Relaxed structures from a DFT study of HF adsorbed on Si(111), with one CH3 on each top Si atom

They can include metastable forms and reference structures, such as a clean host or a free molecule. Learned potentials proposed many of the starting structures, and made any amorphous part.

A slab (C9FH37Si54), relaxed in r2SCAN+rVV10 with the first 27 atoms held:
101
Lattice="11.531 0 0 -5.7655 9.9862 0 0 0 28" pbc="T T F"
H 1.919 1.111 5
H 5.762 1.111 5
H 9.606 1.111 5
H -0.003 4.44 5
H 3.841 4.44 5
H 7.684 4.44 5
H -1.925 7.769 5
H 1.919 7.769 5
H 5.762 7.769 5
Si 1.922 1.11 6.495
Si 5.766 1.11 6.495
Si 9.609 1.11 6.495
Si 0 4.438 6.495
Si 3.844 4.438 6.495
Si 7.687 4.438 6.495
Si -1.922 7.767 6.495
Si 1.922 7.767 6.495
Si 5.766 7.767 6.495
Si 0 0 7.28
Si 3.844 0 7.28
Si 7.687 0 7.28
Si -1.922 3.329 7.28
Si 1.922 3.329 7.28
Si 5.766 3.329 7.28
Si -3.844 6.657 7.28
Si 0 6.657 7.28
Si 3.844 6.657 7.28
Si 0 0.001 9.629
Si 3.845 0 9.628
Si 7.686 0.002 9.629
Si -1.922 3.329 9.629
Si 1.922 3.329 9.629
Si 5.765 3.327 9.628
Si -3.844 6.657 9.629
Si 0 6.657 9.629
Si 3.842 6.657 9.629
Si 0 2.22 10.415
Si 3.843 2.218 10.415
Si 7.688 2.22 10.416
Si -1.922 5.548 10.415
Si 1.921 5.548 10.415
Si 5.765 5.546 10.412
Si -3.842 8.877 10.411
Si 0.001 8.876 10.416
Si 3.843 8.877 10.411
Si 0 2.22 12.765
Si 3.845 2.219 12.764
Si 7.685 2.221 12.766
Si -1.922 5.546 12.766
Si 1.921 5.546 12.765
Si 5.764 5.542 12.761
Si -3.836 8.881 12.76
Si 0.002 8.877 12.766
Si 3.837 8.881 12.761
Si 5.767 7.77 13.524
Si 1.922 1.111 13.556
Si 5.766 1.109 13.559
Si 9.609 1.113 13.556
Si 0 4.438 13.558
Si 3.842 4.436 13.559
Si 7.687 4.44 13.561
Si -1.918 7.765 13.556
Si 1.923 7.764 13.558
C 5.775 7.747 15.439
C 1.92 1.099 15.461
C 5.768 1.111 15.464
C 9.61 1.11 15.462
C -0.001 4.436 15.463
C 3.836 4.421 15.462
C 7.686 4.444 15.467
C -1.911 7.769 15.462
C 1.933 7.765 15.464
H 2.527 0.279 15.848
H 0.907 0.982 15.85
H 2.823 4.29 15.847
H 6.414 6.923 15.769
H 4.755 7.595 15.801
H -1.504 8.705 15.849
H 6.375 0.292 15.854
H 10.217 0.292 15.853
H 4.757 0.995 15.857
H 8.598 0.993 15.854
H 2.325 2.031 15.86
H 6.174 2.045 15.854
H 10.016 2.044 15.854
H 0.6 3.614 15.854
H 4.449 3.607 15.852
H 8.276 3.615 15.86
H -1.014 4.327 15.854
H 6.674 4.35 15.865
H 0.412 5.367 15.856
H 4.226 5.352 15.876
H 8.115 5.369 15.858
H 2.532 6.941 15.856
H -1.302 6.952 15.851
H -2.92 7.652 15.862
H 0.922 7.657 15.861
H 2.346 8.697 15.854
H 6.162 8.681 15.85
H 5.556 6.902 17.465
F 5.389 6.376 18.212

A slab (C9FH37Si54), relaxed in r2SCAN+rVV10 with the first 27 atoms held:
101
Lattice="11.531 0 0 -5.7655 9.9862 0 0 0 28" pbc="T T F"
H 1.919 1.111 5
H 5.762 1.111 5
H 9.606 1.111 5
H -0.003 4.44 5
H 3.841 4.44 5
H 7.684 4.44 5
H -1.925 7.769 5
H 1.919 7.769 5
H 5.762 7.769 5
Si 1.922 1.11 6.495
Si 5.766 1.11 6.495
Si 9.609 1.11 6.495
Si 0 4.438 6.495
Si 3.844 4.438 6.495
Si 7.687 4.438 6.495
Si -1.922 7.767 6.495
Si 1.922 7.767 6.495
Si 5.766 7.767 6.495
Si 0 0 7.28
Si 3.844 0 7.28
Si 7.687 0 7.28
Si -1.922 3.329 7.28
Si 1.922 3.329 7.28
Si 5.766 3.329 7.28
Si -3.844 6.657 7.28
Si 0 6.657 7.28
Si 3.844 6.657 7.28
Si 0 0.002 9.629
Si 3.845 0.001 9.629
Si 7.686 0.002 9.628
Si -1.922 3.329 9.629
Si 1.921 3.329 9.629
Si 5.764 3.328 9.628
Si -3.844 6.657 9.629
Si 0 6.658 9.629
Si 3.842 6.658 9.629
Si 0 2.22 10.415
Si 3.843 2.219 10.416
Si 7.687 2.22 10.415
Si -1.921 5.548 10.415
Si 1.922 5.548 10.415
Si 5.765 5.547 10.411
Si -3.843 8.877 10.411
Si 0.001 8.876 10.416
Si 3.843 8.878 10.412
Si -0.001 2.219 12.765
Si 3.843 2.216 12.766
Si 7.687 2.217 12.764
Si -1.921 5.546 12.765
Si 1.921 5.548 12.766
Si 5.765 5.538 12.76
Si -3.836 8.879 12.761
Si 0.003 8.876 12.766
Si 3.84 8.88 12.761
Si 5.768 7.763 13.524
Si 1.92 1.109 13.559
Si 5.766 1.109 13.559
Si 9.61 1.111 13.559
Si 0.001 4.438 13.558
Si 3.842 4.435 13.556
Si 7.69 4.436 13.556
Si -1.918 7.765 13.556
Si 1.924 7.766 13.56
C 5.748 7.774 15.439
C 1.918 1.105 15.464
C 5.767 1.11 15.464
C 9.601 1.128 15.463
C 0.002 4.443 15.463
C 3.843 4.434 15.462
C 7.682 4.448 15.461
C -1.919 7.769 15.462
C 1.931 7.769 15.466
H 9.994 2.071 15.844
H 6.669 4.333 15.849
H 8.087 5.385 15.847
H 4.716 7.643 15.776
H 6.137 8.733 15.794
H 2.519 0.283 15.856
H 6.375 0.292 15.856
H 10.212 0.326 15.878
H 0.905 0.999 15.858
H 4.755 0.994 15.855
H 8.589 1.006 15.853
H 2.331 2.036 15.857
H 6.173 2.045 15.854
H 0.603 3.622 15.857
H 4.45 3.615 15.852
H 8.287 3.633 15.862
H -1.01 4.335 15.856
H 2.831 4.316 15.853
H 0.414 5.376 15.851
H 4.248 5.367 15.857
H 2.52 6.938 15.859
H -1.311 6.952 15.855
H 6.36 6.97 15.851
H -2.93 7.652 15.855
H 0.918 7.671 15.861
H -1.514 8.704 15.851
H 2.354 8.695 15.861
H 5.174 8.401 17.472
F 4.827 8.82 18.223
